Relaxed structures: Fm-3m Rh(110) on I-4 BAsO4(100)

3 cells of Rh(110) on 1 of BAsO4(100), with [1-1-2] along [010]; the film is strained by +3.5% and −4.3% in the plane and +0.9% along its normal. The learned potential PET-MAD placed the film on the substrate, for up to three pairs of terminations. DFT then relaxed up to 6 Å on each side of the interface, with the rest of the substrate held and the rest of the film rigid, and the same atoms of each slab alone.

The interface (9 As, 9 B, 36 O and 27 Rh atoms), relaxed in r2SCAN+rVV10:
81
Lattice="4.4472 0 0 0 6.8046 0 0 0 46.08" pbc="T T F"
O 2.957 4.058 6.99
O 0.923 5.933 7.682
As 2.28 4.945 8.129
B 0.138 6.535 8.625
O 3.295 6.198 8.874
O 0.7 0.785 9.334
O 1.547 4.258 9.529
O 3.2 2.603 9.811
B 2.213 3.441 10.513
As 4.418 1.728 10.562
O 1.208 2.638 11.245
O 2.947 4.206 11.538
O 3.715 0.8 11.779
O 0.993 6.006 12.045
B 0 0 12.772
As 2.224 5.103 12.772
O 3.455 6.006 13.505
O 0.734 0.798 13.764
O 1.49 4.2 14.003
O 3.216 2.604 14.262
As 0 1.701 14.995
B 2.224 3.402 14.995
O 1.232 2.604 15.729
O 2.957 4.2 15.987
O 3.714 0.798 16.227
O 0.992 6.006 16.485
B 0 0 17.219
As 2.224 5.103 17.219
O 3.455 6.006 17.953
O 0.734 0.798 18.211
O 1.49 4.2 18.45
O 3.216 2.604 18.709
As 0 1.701 19.442
B 2.224 3.402 19.442
O 1.232 2.604 20.176
O 2.957 4.2 20.434
O 3.714 0.798 20.674
O 0.992 6.006 20.932
B 0.001 0 21.655
As 2.23 5.111 21.665
O 3.459 6.016 22.388
O 0.749 0.811 22.619
O 1.533 4.238 22.928
O 3.384 2.807 23.195
As 0.104 1.783 23.827
B 2.299 3.496 23.956
O 1.402 2.521 24.571
O 2.834 4.295 25.024
O 3.847 0.91 25.1
O 1.206 6.236 25.659
B 0.083 0.12 26.034
As 2.028 4.841 26.464
O 0.619 3.875 26.837
O 3.964 0.094 27.253
Rh 3.638 5.042 28.235
Rh 2.309 0.625 28.542
Rh 0.8 2.778 28.517
Rh 3.028 2.942 29.773
Rh 1.501 5.138 29.782
Rh 0.091 0.673 29.867
Rh 2.281 0.56 31.14
Rh 0.809 2.911 31.131
Rh 3.757 5.151 31.12
Rh 0.058 0.62 32.51
Rh 3.028 2.871 32.505
Rh 1.53 5.125 32.499
Rh 2.28 0.607 33.842
Rh 0.798 2.875 33.842
Rh 3.763 5.143 33.842
Rh 0.056 0.609 35.142
Rh 3.021 2.877 35.142
Rh 1.538 5.146 35.142
Rh 2.28 0.607 36.521
Rh 0.797 2.875 36.521
Rh 3.762 5.143 36.521
Rh 0.055 0.612 37.888
Rh 3.02 2.88 37.888
Rh 1.537 5.148 37.888
Rh 2.28 0.614 39.107
Rh 0.797 2.882 39.107
Rh 3.762 5.15 39.107

The slab of I-4 BAsO4(100) alone (9 As, 9 B and 36 O atoms), relaxed in r2SCAN+rVV10:
54
Lattice="4.4472 0 0 0 6.8046 0 0 0 33.6" pbc="T T F"
O 2.957 4.058 6.572
O 0.923 5.933 7.263
As 2.28 4.945 7.71
B 0.138 6.535 8.207
O 3.295 6.198 8.456
O 0.7 0.785 8.915
O 1.547 4.258 9.111
O 3.2 2.603 9.392
As 4.418 1.728 10.143
B 2.213 3.441 10.094
O 1.208 2.638 10.826
O 2.947 4.206 11.119
O 3.715 0.8 11.36
O 0.993 6.006 11.626
B 0 0 12.353
As 2.224 5.103 12.353
O 3.455 6.006 13.086
O 0.734 0.798 13.345
O 1.49 4.2 13.584
O 3.216 2.604 13.843
As 0 1.701 14.576
B 2.224 3.402 14.576
O 1.232 2.604 15.31
O 2.957 4.2 15.568
O 3.714 0.798 15.808
O 0.992 6.006 16.066
B 0 0 16.8
As 2.224 5.103 16.8
O 3.455 6.006 17.534
O 0.734 0.798 17.792
O 1.49 4.2 18.032
O 3.216 2.604 18.29
As 0 1.701 19.024
B 2.224 3.402 19.024
O 1.232 2.604 19.757
O 2.957 4.2 20.016
O 3.714 0.798 20.255
O 0.992 6.006 20.514
As 2.218 5.098 21.243
B 4.442 6.798 21.242
O 3.448 6 21.967
O 0.725 0.79 22.238
O 1.488 4.194 22.462
O 3.224 2.617 22.764
As 0.018 1.718 23.453
B 2.224 3.432 23.499
O 1.231 2.6 24.201
O 2.895 4.257 24.463
O 3.741 0.782 24.684
O 1.173 6.226 25.122
B 4.325 6.537 25.392
As 2.171 4.96 25.866
O 3.548 5.909 26.322
O 1.493 4.064 26.996

The strained slab of Fm-3m Rh(110) alone (27 Rh atoms), relaxed in r2SCAN+rVV10:
27
Lattice="4.4472 0 0 0 6.8046 0 0 0 24" pbc="T T F"
Rh 2.31 0.614 6.722
Rh 0.827 2.882 6.722
Rh 3.792 5.15 6.722
Rh 0.085 0.617 7.946
Rh 3.05 2.885 7.946
Rh 1.567 5.154 7.946
Rh 2.309 0.618 9.306
Rh 0.827 2.886 9.306
Rh 3.791 5.154 9.306
Rh 0.086 0.617 10.684
Rh 3.051 2.885 10.684
Rh 1.569 5.153 10.684
Rh 2.311 0.616 12.012
Rh 0.828 2.884 12.012
Rh 3.793 5.152 12.012
Rh 0.086 0.618 13.313
Rh 3.051 2.886 13.313
Rh 1.569 5.154 13.313
Rh 2.31 0.616 14.691
Rh 0.828 2.884 14.691
Rh 3.793 5.152 14.691
Rh 0.085 0.621 16.058
Rh 3.05 2.889 16.058
Rh 1.568 5.157 16.058
Rh 2.31 0.622 17.278
Rh 0.828 2.891 17.278
Rh 3.793 5.159 17.278
